Relaxed structures: IrZn on amorphous Al2O3

The learned potential PET-MAD made the oxide and the electrode by melting and quenching. DFT then relaxed the atoms toward forces of 0.1 eV/Å.

A periodic stack of oxide and electrode (Al58Ir42O87Zn41), relaxed in r2SCAN:
228
Lattice="10.5 0 0 0 10.5 0 0 0 27.0925" pbc="T T T"
O 7.91 8.097 0.105
Al 10.249 3.042 0.495
O 2.235 5.545 0.553
O 7.274 5.374 0.72
Al 0.601 6.022 0.755
O 4.722 1.385 1.233
O 1.521 2.851 1.178
O 9.46 1.611 1.304
O 4.467 4.275 1.277
O 6.901 2.879 1.385
O 2.743 9.255 1.403
O 10.21 4.616 1.454
Al 5.313 10.055 1.531
O 7.087 10.392 1.512
Al 10.303 0.054 1.651
Al 7.66 8.664 1.809
Al 7.791 1.45 1.859
Al 3.128 5.181 1.994
O 0.645 7.326 1.996
O 5.886 8.277 1.967
Al 5.248 2.86 2.058
O 9.344 9.26 2.427
O 1.188 0.691 2.458
Al 7.362 5.535 2.482
Al 2.179 8.014 2.504
O 3.441 6.817 2.694
O 8.173 7.106 2.693
Al 2.788 0.008 2.937
Al 1.64 2.476 2.937
Al 9.944 4.334 3.204
Al 5.1 7.273 3.184
Al 9.798 7.555 3.227
O 4.557 10.148 3.168
O 8.217 4.245 3.358
O 2.428 4.305 3.384
O 5.853 5.691 3.39
O 7.871 1.54 3.578
O 3.035 1.658 3.665
O 5.695 3.066 3.761
O 0.199 2.927 3.947
O 10.263 5.849 3.907
O 1.968 9.145 3.876
Al 7.455 3.077 4.499
O 5.127 8.112 4.725
Al 5.259 4.443 4.842
Al 5.249 9.876 4.808
O 10.234 8.003 4.921
Al 8.29 0.562 5.001
O 10.052 0.24 5.09
Al 2.685 4.737 5.135
Al 0.742 9.404 5.214
O 6.877 10.171 5.25
O 4.12 5.774 5.331
Al 3.279 1.744 5.437
Al 10.43 1.982 5.628
O 3.824 3.415 5.619
Al 10.38 6.323 5.582
O 8.596 2.243 5.738
O 6.78 4.269 5.726
O 3.96 0.129 5.819
O 1.633 1.828 5.974
O 1.427 5.552 6.041
Al 4.882 7.129 6.167
O 9.056 5.963 6.606
O 1.557 9.157 6.716
O 6.296 6.654 7.044
Al 7.448 5.301 7.066
O 4.109 8.141 7.324
Al 3.199 9.671 7.285
Zn 1.356 2.094 8.002
Ir 9.159 2.273 7.975
Zn 1.896 5.645 7.954
Ir 4.09 2.545 8.397
Zn 0.63 8.607 8.48
Zn 9.489 6.406 8.562
Zn 5.842 7.949 8.59
Zn 7.919 10.442 8.656
Ir 6.676 2.269 8.832
Ir 5.186 0.192 9.179
Zn 0.062 4.046 9.221
Ir 2.699 0.358 9.39
Zn 10.368 0.356 9.369
Ir 7.944 4.456 9.378
Ir 5.368 4.354 9.842
Ir 2.679 4.268 9.888
Ir 9.078 8.452 9.983
Ir 1.11 6.446 10.118
Zn 2.6 8.492 10.054
Ir 8.99 2.253 10.614
Zn 3.977 6.37 10.648
Ir 6.76 6.45 10.627
Ir 6.631 9.137 10.638
Ir 1.3 2.232 10.699
Ir 4.058 2.222 10.865
Ir 6.623 1.156 11.097
Zn 9.203 6.102 11.164
Ir 1.344 10.245 11.606
Zn 9 10.342 11.681
Zn 7.08 3.807 11.842
Zn 10.356 4.01 11.874
Zn 3.978 10.143 11.875
Zn 0.195 8.05 12.098
Zn 4.564 4.356 12.282
Zn 2.079 5.324 12.438
Zn 5.403 7.674 12.399
Ir 2.78 7.834 12.49
Ir 8.132 8.044 12.605
Ir 10.443 1.631 12.862
Ir 2.559 1.758 12.986
Ir 5.23 1.906 13.146
Ir 6.277 10.002 13.172
Ir 7.906 1.745 13.344
Zn 7.448 5.848 13.476
Ir 10.326 5.886 13.476
Zn 3.989 6.113 14.207
Zn 1.377 10.197 14.151
Ir 1.059 3.589 14.335
Zn 8.801 9.934 14.269
Ir 4.138 8.763 14.435
Ir 6.334 3.847 14.51
Zn 8.963 3.85 14.488
Ir 3.714 3.548 14.561
Zn 1.448 7.584 14.787
Ir 3.92 0.748 15.033
Zn 9.126 7.586 15.013
Zn 6.595 8.015 14.976
Zn 10.012 1.503 15.324
Zn 6.711 0.697 15.43
Ir 10.322 5.48 16.037
Ir 7.575 5.666 16.105
Zn 2.223 2.241 16.183
Zn 2.271 5.054 16.23
Ir 10.396 9.507 16.25
Ir 2.453 9.648 16.41
Ir 4.875 5.119 16.506
Ir 3.596 7.233 16.541
Ir 5.174 2.444 16.635
Ir 7.85 2.805 16.581
Ir 5.187 9.528 16.857
Ir 7.774 9.163 17.131
Zn 10.385 3.25 17.264
Zn 1.154 7.251 17.335
Zn 6.096 7.213 17.471
Ir 9.022 0.86 17.579
Zn 9.104 7.076 17.586
Ir 1.028 0.878 17.827
Zn 3.647 0.854 17.935
Zn 6.542 0.853 18.071
Zn 6.701 4.352 18.175
Zn 3.813 3.633 18.303
Zn 3.489 8.669 18.567
Zn 9.928 9.236 18.796
Al 1.301 2.24 19.797
O 2.501 3.647 19.757
O 7.301 4.779 20.246
O 3.92 8.391 20.413
O 10.416 3.17 20.493
Al 8.836 3.997 20.693
O 9.639 8.013 20.705
Al 2.661 4.983 20.844
O 6.964 9.912 20.786
O 6.501 7.426 20.93
O 1.813 6.598 20.981
Al 5.457 8.932 21.033
Al 8.009 8.432 21.143
O 0.938 0.998 21.203
O 8.25 2.353 21.165
Al 6.102 5.689 21.182
O 4.365 5.277 21.287
Al 0.13 6.871 21.615
Al 7.403 0.912 21.654
Al 9.92 1.742 21.723
O 9.813 5.259 21.747
Al 3.022 7.758 21.792
O 8.944 0.266 22.372
O 3.277 1.349 22.384
O 1.974 8.997 22.447
Al 1.934 0.316 22.491
O 2.134 4.466 22.509
O 4.966 9.382 22.6
O 6.34 1.39 22.944
Al 0.414 4.306 22.866
O 8.039 8.28 22.928
O 6.538 5.616 22.979
O 10.371 2.673 23.167
O 3.608 6.858 23.205
Al 4.628 1.774 23.287
Al 3.68 5.003 23.271
O 4.845 3.562 23.441
O 0.38 7.104 23.439
Al 6.985 7.154 23.777
Al 8.742 9.767 23.84
Al 6.427 4.146 24.033
O 7.849 3.139 24.117
Al 1.235 8.655 24.08
O 1.089 10.495 24.101
Al 5.514 9.695 24.202
O 10.273 4.736 24.484
O 5.637 7.928 24.641
O 7.189 10.133 24.605
O 4.637 0.689 24.731
Al 7.398 1.433 24.672
Al 9.572 3.029 24.81
Al 9.821 6.388 24.796
O 9.853 8.801 24.854
O 9.204 1.069 24.972
O 3.543 5.314 25.033
O 7.998 6.525 25.094
Al 4.013 7.082 25.06
O 2.641 8.368 25.403
Al 0.382 0.598 25.635
O 6.101 4.475 25.751
O 0.598 2.439 25.981
O 6.554 1.948 26.136
O 3.802 2.855 26.264
Al 4.906 1.317 26.44
O 2.148 0.556 26.468
O 8.917 3.482 26.484
Al 4.388 4.707 26.491
O 10.351 6.86 26.472
O 4.983 6.562 26.624
Al 6.82 6.654 26.647
Al 9.517 8.467 26.564
Al 2.241 2.29 26.767
Al 3.015 9.552 26.755
Al 7.22 3.649 26.903
O 4.741 9.936 26.885
O 10.371 9.939 27.063

A periodic stack of oxide and electrode (Al58Ir42O87Zn41), relaxed in r2SCAN:
228
Lattice="10.5 0 0 0 10.5 0 0 0 28.1414" pbc="T T T"
O 2.924 4.024 0.089
Al 3.109 5.878 0.144
O 6.464 3.522 0.276
Al 0.564 0.519 0.365
O 9.342 4.546 0.383
O 6.778 5.992 0.44
Al 6.044 1.803 0.525
O 2.018 9.866 0.517
O 4.271 1.443 0.636
Al 3.824 10.175 0.834
Al 1.39 7.914 0.945
O 10.084 8.189 0.932
Al 2.903 2.546 0.987
O 1.431 6.056 1.08
Al 7.711 4.654 1.159
Al 5.905 7.516 1.152
O 4.282 6.537 1.455
Al 10.494 5.226 1.575
O 5.18 9.387 1.641
O 0.02 1.116 1.933
O 6.575 1.334 2.129
O 8.304 9.713 2.34
O 9.219 6.197 2.362
O 2.361 8.115 2.439
O 0.578 3.975 2.639
O 6.893 7.59 2.577
Al 6.58 10.044 2.639
O 2.651 2.184 2.674
O 7.786 4.054 2.789
Al 8.943 8.033 2.752
Al 0.892 2.272 3.086
Al 3.342 6.557 3.136
Al 9.585 0.229 3.285
Al 7.047 2.562 3.496
O 10.318 9.036 3.516
O 3.109 4.789 3.595
Al 8.418 5.525 3.855
Al 1.369 8.392 3.895
O 8.292 1.317 4.044
O 5.316 2.894 3.983
Al 3.477 3.055 4.093
Al 1.256 4.876 4.203
O 0.357 1.126 4.324
O 1.635 6.659 4.271
Al 6.377 7.533 4.328
O 6.236 9.471 4.278
O 4.466 7.333 4.403
O 8.464 7.359 4.449
O 6.683 5.711 4.604
O 9.916 4.967 4.699
O 1.645 3.207 4.896
O 2.396 9.359 4.957
O 3.845 1.725 5.448
O 7.328 3.14 5.404
Al 3.533 8.145 5.678
Al 5.51 2.385 5.779
Al 3.058 0.236 5.94
Al 8.311 1.586 5.857
Al 0.673 1.926 5.855
Al 6.74 4.713 6.041
Al 6.139 9.757 6.027
Al 8.472 7.343 6.232
O 6.54 0.965 6.288
O 6.833 8.1 6.315
O 9.719 2.773 6.421
Al 9.759 4.548 6.405
O 4.392 9.577 6.413
O 9.227 0.217 6.46
O 8.24 5.529 6.681
O 10.054 8.008 6.714
O 1.71 0.911 6.849
O 5.358 3.901 6.798
O 2.61 7.416 6.949
O 0.657 5.308 7.066
Al 0.929 7.006 7.476
Al 9.793 9.619 7.658
Zn 4.598 4.139 8.656
Zn 3.214 8.026 8.714
Zn 1.802 1.384 8.786
Zn 6.678 7.412 8.883
Zn 8.65 4.201 9.222
Ir 0.578 5.169 9.39
Ir 8.607 8.988 9.64
Ir 0.684 7.964 9.747
Zn 8.309 1.054 9.838
Ir 8.968 6.571 9.878
Zn 4.088 1.155 10.114
Ir 2.558 3.389 10.14
Ir 0.187 10.47 10.091
Zn 2.944 5.837 10.233
Ir 6.223 9.654 10.18
Ir 10.402 2.654 10.27
Ir 6.491 5.341 10.281
Ir 2.655 9.629 10.536
Ir 4.755 7.556 10.558
Ir 5.161 3.286 10.993
Ir 7.737 3.077 11.216
Ir 6.197 1.085 11.579
Ir 1.79 1.377 11.585
Ir 0.587 6.187 11.676
Ir 7.062 7.486 11.846
Zn 8.63 5.312 11.908
Zn 8.203 9.801 12.067
Zn 2.721 7.654 12.249
Zn 4.62 9.584 12.206
Ir 4.696 5.493 12.281
Ir 0.79 3.702 12.53
Zn 0.878 9.642 12.527
Zn 9.814 1.434 12.603
Ir 3.301 3.374 12.764
Zn 9.469 7.78 12.819
Zn 4.345 1.226 13.467
Ir 5.981 3.309 13.559
Ir 8.584 3.432 13.643
Ir 2.25 5.601 13.689
Ir 5.096 7.607 13.728
Ir 7.435 0.852 13.861
Ir 7.113 5.809 13.863
Ir 10.04 5.576 14.01
Ir 1.795 1.449 14.136
Ir 2.886 9.477 14.159
Ir 7.514 8.489 14.387
Ir 9.681 10.013 14.403
Zn 0.817 7.815 14.604
Ir 5.4 9.908 14.907
Zn 0.296 3.306 15.018
Ir 4.779 5.227 15.006
Zn 2.891 3.489 15.425
Zn 3.214 7.449 15.61
Zn 5.89 1.871 15.714
Zn 8.967 1.889 15.695
Ir 7.177 4.099 15.871
Zn 8.564 6.384 15.907
Zn 3.489 0.779 16.041
Zn 1.076 5.477 15.983
Zn 5.924 7.244 16.057
Zn 1.248 9.975 16.064
Ir 7.584 10.411 16.473
Ir 9.581 8.608 16.608
Ir 1.224 1.873 16.941
Ir 9.548 4.085 17.199
Ir 3.418 5.525 17.253
Ir 1.212 7.545 17.299
Zn 5.215 9.378 17.406
Zn 5.301 3.872 17.466
Zn 9.819 0.392 17.718
Zn 7.546 2.349 17.799
Ir 7.427 7.978 17.888
Ir 5.103 1.341 18.108
Zn 7.531 5.353 18.107
Zn 3.069 3.157 18.216
Zn 5.372 6.582 18.412
Zn 9.61 6.63 18.39
Zn 2.766 0.571 18.466
Zn 1.203 5.165 18.459
Zn 0.25 2.835 19.024
Zn 2.908 7.298 19.024
Zn 6.912 10.269 18.985
Zn 5.802 2.406 20.068
O 3.428 8.232 20.605
O 0.502 2.503 21.013
O 6.537 6.868 21.436
O 0.949 9.773 21.45
Al 4.847 7.528 21.458
O 6.282 3.336 21.622
O 1.835 5.027 21.599
Al 0.277 0.907 21.675
O 4.46 5.773 21.768
O 9.182 0.26 21.958
O 9.755 7.252 21.951
Al 2.56 9.06 21.986
Al 6.066 5.051 22.175
Al 0.744 6.284 22.197
Al 1.017 3.53 22.354
Al 7.976 7.043 22.4
Al 9.797 9.104 22.378
Al 3.359 4.785 22.681
O 4.52 8.756 22.708
O 1.906 7.522 22.758
O 6.976 0.772 22.975
O 2.618 3.166 23.035
O 8.072 8.615 23.149
Al 6.099 2.328 23.187
O 0.19 4.883 23.338
O 7.508 5.542 23.254
O 0.147 1.614 23.423
O 2.603 10.319 23.411
Al 8.707 1.369 23.454
O 5.09 4.076 23.594
O 4.707 1.278 23.944
O 7.769 2.893 23.923
O 0.05 9.385 23.953
Al 7.235 9.881 24.025
Al 4.296 9.843 24.079
O 3.276 5.68 24.29
Al 3.31 2.228 24.361
Al 2.522 7.241 24.391
Al 1.178 0.271 24.481
Al 7.71 4.489 24.667
O 8.446 0.329 24.982
Al 0.235 5.312 25.037
O 0.897 6.938 25.137
O 3.401 8.531 25.144
O 5.886 9.559 25.106
Al 4.542 4.787 25.268
O 1.985 1.619 25.361
Al 0.005 8.492 25.465
O 9.094 5.031 25.615
O 3.657 3.329 25.722
O 6.338 4.691 25.77
O 1.214 9.681 26.068
O 0.849 4.181 26.276
O 9.115 8.134 26.34
Al 8.42 0.915 26.657
O 8.967 2.484 26.686
Al 2.151 2.999 26.662
Al 2.721 8.994 26.742
Al 9.679 3.952 26.928
O 4.386 5.663 26.931
Al 5.976 9.657 26.896
O 6.721 0.76 27.331
O 4.262 9.686 27.315
Al 5.913 4.968 27.459
O 2.425 7.512 27.624
O 9.491 10.477 27.731
Al 8.844 8.75 27.924
O 1.575 1.939 28.031
O 6.947 8.586 27.957

A periodic stack of oxide and electrode (Al58Ir42O87Zn41), relaxed in r2SCAN:
228
Lattice="10.5 0 0 0 10.5 0 0 0 27.7769" pbc="T T T"
O 5.749 0.277 0.025
O 4.242 2.613 0.052
O 9.812 7.728 0.096
O 6.503 4.196 0.188
Al 5.517 9.084 0.228
Al 4.815 4.261 0.427
O 0.194 2 0.681
O 7.174 8.488 0.684
Al 0.367 3.773 0.934
Al 5.425 1.577 1.079
O 0.204 9.897 1.114
Al 2.331 5.659 1.21
O 4.081 8.941 1.165
Al 7.595 3.832 1.482
O 1.085 6.878 1.692
O 7.094 2.074 1.787
O 1.926 3.983 1.845
O 9.355 4.25 1.787
Al 10.398 8.202 1.841
Al 0.524 0.863 2.054
O 4.528 4.228 2.206
O 5.719 7.204 2.516
O 8.914 7.292 2.541
Al 7.304 8.024 2.452
O 4.446 1.593 2.594
Al 4.175 8.064 2.615
O 7.213 5.042 2.714
O 3.209 6.567 2.699
Al 3.132 3.003 2.756
Al 7.81 0.889 2.912
O 2.031 1.262 2.855
O 9.587 0.857 3.045
Al 5.516 5.486 2.992
O 7.219 9.706 3.119
Al 9.024 5.556 3.21
Al 1.592 6.86 3.495
Al 3.477 0.46 3.595
O 0.719 8.466 3.638
O 0.2 5.792 3.981
O 3.979 9.256 3.953
O 2.749 3.449 4.471
O 7.733 1.389 4.592
O 5.319 5.565 4.708
O 7.27 7.597 4.73
Al 9.62 0.951 4.864
O 8.405 5.054 4.918
Al 7.365 9.31 4.933
O 10.19 2.638 4.969
O 2.318 6.409 5.193
O 3.601 1.01 5.27
Al 0.152 9.013 5.274
O 9.024 9.751 5.277
Al 6.938 6.029 5.426
O 0.728 0.208 5.485
Al 1.234 3.291 5.501
Al 0.621 6.102 5.725
Al 3.981 6.121 5.813
Al 4.438 9.286 5.837
O 6.083 10.203 5.82
Al 3.767 2.797 5.892
Al 9.118 3.767 5.903
Al 6.77 1.485 6.085
O 5.511 2.705 6.248
O 4.787 7.607 6.342
O 0.253 4.535 6.394
O 0.167 7.639 6.385
Al 2.174 0.558 6.509
O 2.871 9.443 6.62
O 2.143 2.391 6.704
O 8.152 2.552 6.749
O 3.931 4.585 6.756
O 6.775 5.358 7.016
Al 5.638 4.094 7.57
Zn 0.797 7.699 8.353
Zn 5.236 7.846 8.454
Zn 8.274 2.135 8.645
Zn 3.177 4.567 8.743
Zn 7.365 6.168 8.832
Ir 2.395 9.768 8.772
Zn 3.049 1.678 8.963
Zn 10.283 10.331 9.011
Ir 7.45 10.362 9.348
Ir 5.048 3.012 9.696
Zn 8.746 8.312 9.687
Ir 5.03 10.177 9.685
Ir 3.156 7.42 9.847
Zn 10.235 3.511 9.968
Ir 7.452 3.993 10.107
Ir 5.147 5.604 10.089
Ir 1.363 5.714 10.073
Ir 9.458 6.003 10.337
Ir 0.77 8.53 10.732
Ir 1.353 0.885 10.773
Ir 9.168 1.335 10.825
Ir 2.158 3.39 10.829
Zn 5.48 7.902 11.124
Zn 6.602 1.622 11.258
Ir 3.091 9.482 11.335
Ir 3.985 1.462 11.484
Zn 7.194 6.053 11.752
Ir 3.175 5.824 12.021
Zn 7.852 9.852 11.958
Zn 8.895 4.089 12.146
Ir 4.926 3.868 12.159
Ir 9.268 7.721 12.291
Ir 5.337 9.967 12.491
Ir 0.296 2.464 12.619
Zn 0.723 5.165 12.719
Ir 10.339 10.164 12.667
Zn 2.213 0.642 13.155
Ir 8.295 1.689 13.319
Zn 2.771 3.171 13.319
Ir 1.29 7.732 13.262
Ir 6.871 7.996 13.515
Zn 3.8 8.145 13.547
Zn 5.292 6.03 13.603
Ir 6.904 3.94 13.719
Zn 5.612 1.645 13.824
Zn 8.53 6.095 14.237
Ir 2.874 5.664 14.541
Ir 9.603 3.752 14.668
Zn 9.725 8.603 14.746
Zn 10.404 1.184 14.806
Zn 1.559 9.75 15.032
Ir 5.488 9.692 15.017
Ir 4.601 3.774 15.111
Zn 7.879 0.039 15.232
Ir 3.408 1.329 15.235
Ir 0.439 5.875 15.341
Ir 1.602 3.4 15.578
Ir 6.578 5.434 15.822
Zn 7.503 2.82 15.923
Zn 4.896 7.369 15.996
Zn 2.201 7.588 16.027
Ir 7.578 7.986 16.074
Zn 5.443 1.226 16.711
Ir 3.607 9.564 16.787
Zn 8.834 5.044 16.884
Ir 9.82 10.239 16.922
Ir 9.897 2.434 16.993
Ir 1.592 0.976 17.054
Ir 10.002 7.403 17.113
Zn 2.255 5.252 17.27
Ir 3.594 2.95 17.387
Ir 4.735 5.252 17.581
Zn 5.997 9.471 17.695
Ir 7.697 1.038 17.77
Zn 1.335 9.046 17.913
Zn 6.635 6.79 18.131
Zn 5.961 3.105 18.342
Zn 1.312 3.114 18.416
Zn 3.779 7.459 18.407
Zn 8.273 8.989 18.399
Zn 0.106 5.4 18.585
Zn 3.708 0.795 18.694
Zn 8.467 3.191 18.84
O 2.907 7.977 20.451
O 4.568 0.226 20.566
O 8.612 3.362 20.851
O 1.142 5.367 20.867
Al 1.624 6.99 21.107
O 0.013 7.89 21.16
Al 3.556 9.426 21.233
O 5.633 3.123 21.317
Al 7.188 4.124 21.349
O 0.519 2.504 21.414
O 7.413 5.982 21.435
O 1.992 10.367 21.429
Al 5.695 1.264 21.469
O 9.714 0.281 21.67
Al 8.79 7.222 21.737
Al 0.426 9.543 21.727
Al 9.309 2.068 21.814
O 2.864 3.022 21.81
O 7.394 1.139 21.914
Al 1.304 4.012 21.865
Al 1.851 1.517 22.047
O 7.838 8.604 22.037
Al 4.323 3.889 22.226
O 4.513 5.672 22.333
Al 8.206 10.196 22.47
Al 6.239 5.965 22.809
O 4.127 8.864 22.844
O 2.029 7.007 22.91
O 4.963 0.986 23.102
O 6.933 4.327 23.191
O 9.451 6.673 23.316
Al 3.795 7.116 23.441
O 9.414 2.77 23.53
O 0.433 9.139 23.461
O 1.251 1.23 23.699
O 1.358 4.15 23.686
Al 0.554 7.419 23.811
O 4.313 3.595 24.033
O 5.716 7.072 24.021
O 8.727 10.491 24.152
Al 4.46 10.081 24.288
Al 5.219 2.123 24.446
Al 8.015 3.47 24.374
Al 0.017 0.053 24.547
Al 0.592 2.68 24.588
Al 2.817 4.355 24.75
O 6.94 2.098 25
O 3.379 6.056 25.005
Al 9.012 6.315 25.04
O 6.209 9.766 24.966
Al 6.334 8.034 25.313
O 3.382 9.02 25.26
Al 7.586 0.409 25.448
O 4.19 1.111 25.418
O 8.565 4.723 25.406
O 0.201 6.764 25.434
O 10.316 1.564 25.736
O 2.181 3.092 25.81
O 7.993 7.642 25.769
O 0.493 9.642 26.012
Al 3.692 6.945 26.546
Al 2.178 9.385 26.477
Al 3.136 1.811 26.639
O 5.258 7.795 26.701
O 8.556 10.352 26.849
O 2.171 7.684 27.101
Al 0.102 0.54 27.214
O 2.148 0.504 27.23
Al 0.609 6.796 27.169
Al 8.473 8.629 27.256
O 0.925 5.132 27.669
O 3.72 5.593 27.769

A periodic stack of oxide and electrode (Al58Ir42O87Zn41), relaxed in r2SCAN:
228
Lattice="10.5 0 0 0 10.5 0 0 0 28.4713" pbc="T T T"
O 7.853 9.781 0.127
Al 3.66 1.267 0.227
O 4.521 2.824 0.24
O 5.607 7.571 0.431
Al 9.315 5.409 0.556
Al 2.081 5.826 0.559
O 4.907 10.401 0.647
Al 6.103 3.286 0.826
O 8.694 3.703 0.804
Al 4.16 8.666 0.827
Al 9.686 9.724 0.755
O 1.081 9.588 0.894
Al 6.608 0.119 1.057
O 7.037 1.821 1.069
O 8.171 6.516 1.111
O 9.814 0.963 1.184
O 0.416 5.409 1.278
O 2.876 7.232 1.373
Al 1.212 0.793 1.49
Al 6.553 6.521 1.564
O 5.71 4.913 1.684
O 2.958 1.314 2.032
Al 8.834 2.288 1.972
O 2.602 4.634 2.04
O 9.442 8.785 2.227
Al 4.191 4.901 2.642
Al 0.982 4.409 2.699
O 4.059 8.983 2.678
O 6.775 9.843 2.705
O 0.03 2.913 2.783
Al 2.938 7.662 3.039
O 6.741 7.256 3.222
Al 7.974 8.593 3.193
O 0.745 0.265 3.272
Al 3.58 2.026 3.538
O 7.904 2.17 3.457
Al 0.118 9.153 3.538
O 4.097 6.409 3.636
O 4.565 3.588 3.747
Al 5.248 9.821 3.685
O 5.03 1.039 4.028
O 1.503 8.066 3.975
Al 0.616 1.806 4.101
O 1.051 5.18 4.312
O 2.167 2.496 4.437
Al 5.51 7.072 4.523
Al 6.701 1.714 4.594
O 9.116 8.843 4.58
O 8.582 5.36 5.092
O 5.351 8.724 5.08
Al 5.075 4.076 5.423
O 10.097 1.629 5.477
Al 10.201 5.496 5.481
O 5.847 5.692 5.543
O 7.235 0.359 5.6
Al 2.118 4.743 5.815
Al 1.559 7.854 5.838
O 6.338 2.958 5.855
O 10.452 7.135 6.158
Al 8.754 0.758 6.318
O 3.587 3.968 6.285
Al 7.47 5.807 6.329
O 2.519 6.454 6.284
Al 9.157 8.34 6.3
O 1.542 9.486 6.31
O 0.504 4.246 6.541
O 7.706 7.508 6.787
Zn 5.981 9.496 6.935
Al 10.358 2.652 6.953
O 9.523 9.883 7.1
O 8.652 2.231 7.339
Al 7.065 3.021 7.614
O 7.568 4.749 7.698
Al 0.857 10.251 7.741
O 0.901 1.578 7.837
Zn 3.679 3.257 8.191
Zn 3.071 6.692 8.224
Zn 3.926 0.745 8.446
Zn 7.392 7.782 9.023
Ir 2.971 9.188 9.335
Ir 5.626 2.258 9.391
Zn 5.357 4.905 9.404
Ir 5.948 9.968 9.362
Zn 8.368 5.298 9.475
Zn 1.114 2.552 9.603
Ir 4.981 7.45 9.614
Zn 8.575 9.827 9.668
Ir 2.624 4.754 9.905
Ir 0.556 9.255 10.005
Ir 0.33 5.123 10.517
Zn 1.923 7.197 10.718
Ir 9.293 3.243 10.766
Ir 9.485 7.265 10.806
Ir 10.139 0.889 11.091
Ir 7.46 1.209 11.055
Ir 6.88 3.825 11.142
Zn 2.227 0.357 11.242
Zn 6.912 6.536 11.292
Ir 4.702 0.725 11.405
Ir 4.261 3.505 11.527
Ir 4.2 6.136 11.642
Zn 3.983 8.775 11.717
Zn 6.681 9.293 11.713
Zn 1.458 3.239 12.11
Ir 0.131 9.21 12.558
Ir 8.582 5.236 12.826
Zn 0.741 5.683 12.951
Zn 8.764 2.594 13.059
Ir 6.04 2.168 13.185
Ir 8.454 8.018 13.18
Ir 5.762 4.842 13.278
Ir 0.679 1.152 13.415
Zn 3.297 1.822 13.424
Ir 5.701 7.59 13.396
Zn 8.018 0.224 13.469
Ir 3.118 4.579 13.695
Zn 3.01 7.213 13.692
Ir 2.526 9.798 13.743
Zn 5.158 10.205 13.745
Zn 10.052 4.196 14.765
Zn 9.832 6.776 14.86
Ir 7.435 3.687 14.978
Zn 7.255 6.317 14.95
Zn 9.646 9.568 15.032
Ir 6.995 9.02 15.223
Ir 9.528 1.729 15.298
Ir 4.733 3.176 15.268
Ir 1.821 2.958 15.417
Ir 1.6 5.765 15.509
Zn 4.534 5.887 15.491
Ir 6.664 1.272 15.618
Zn 1.648 8.304 15.599
Ir 4.374 8.512 15.625
Ir 4.016 0.697 15.836
Ir 1.336 0.404 15.866
Ir 8.475 5.461 16.998
Zn 8.372 0.094 17.135
Zn 3.194 4.357 17.136
Zn 6.062 4.14 17.213
Ir 6.138 7.123 17.164
Ir 8.398 2.923 17.311
Zn 0.318 4.087 17.308
Ir 10.489 6.784 17.363
Ir 5.732 9.85 17.437
Zn 2.824 6.935 17.505
Ir 0.121 9.292 17.459
Zn 8.314 8.183 17.586
Ir 2.907 9.602 17.625
Zn 2.459 1.89 17.683
Zn 10.393 1.459 17.853
Zn 6.664 1.556 18.421
Ir 4.738 5.672 18.778
Zn 4.3 0.862 18.875
Zn 4.555 8.18 19.01
Zn 7.176 5.649 19.167
Zn 1.479 8.4 19.358
Zn 3.514 3.621 19.523
O 8.699 5.534 20.291
Al 9.685 6.832 21.005
O 0.472 8.079 21.022
O 2.394 3.853 21.07
Al 9.524 4.225 21.137
Al 4.841 5.766 21.16
O 10.35 2.648 21.406
O 0.223 5.443 21.608
O 8.464 0.369 22.011
Al 1.56 2.593 21.965
O 8.448 7.707 21.988
O 8.243 3.593 22.232
Al 1.931 5.223 22.225
O 6.285 5.754 22.225
O 1.908 0.951 22.284
Al 9.01 1.935 22.374
O 3.539 6.133 22.355
Al 1.115 8.396 22.615
Al 8.725 9.338 22.714
O 2.735 9.004 22.838
Al 6.987 7.243 23.157
Al 3.127 0.307 23.308
Al 7.118 4.541 23.261
O 1.652 3.773 23.388
O 1.416 6.778 23.382
Al 3.591 7.566 23.602
O 5.344 7.912 23.577
O 10.358 9.242 23.564
O 3.691 1.975 23.899
O 7.473 8.936 23.9
O 9.355 1.853 24.125
O 6.362 3.353 24.189
O 7.717 5.96 24.269
O 4.209 10.083 24.527
Al 5.907 9.459 24.595
Al 5.224 2.226 24.799
Al 2.675 3.377 24.847
Al 0.801 5.973 24.832
O 6.462 0.827 25.044
O 10.01 4.754 24.975
Al 10.165 3.021 25.222
Al 8.189 1.127 25.318
O 2.273 5.155 25.4
O 10.165 7.288 25.428
O 3.189 7.739 25.386
Al 10.347 9.101 25.35
O 1.29 2.371 25.669
Al 8.766 6.143 25.735
O 4.194 3.284 25.884
O 8.873 10.048 25.866
Al 3.79 9.417 26.21
O 1.237 9.843 26.246
O 5.564 8.903 26.311
O 8.822 2.454 26.419
Al 3.067 6.3 26.547
O 4.928 5.993 26.604
Al 1.829 1.023 26.715
O 7.646 7.366 26.659
O 3.553 0.662 26.851
Al 5.91 7.34 27.074
Al 8.332 8.903 27.162
Al 4.645 4.22 27.304
O 9.007 5.174 27.264
Al 8.188 3.632 27.54
O 1.565 6.854 27.562
O 6.473 3.93 27.664
O 9.97 8.668 27.77
O 3.209 8.795 27.81
O 3.183 5.028 27.93
Al 1.363 8.616 27.858
O 1.786 1.49 28.392
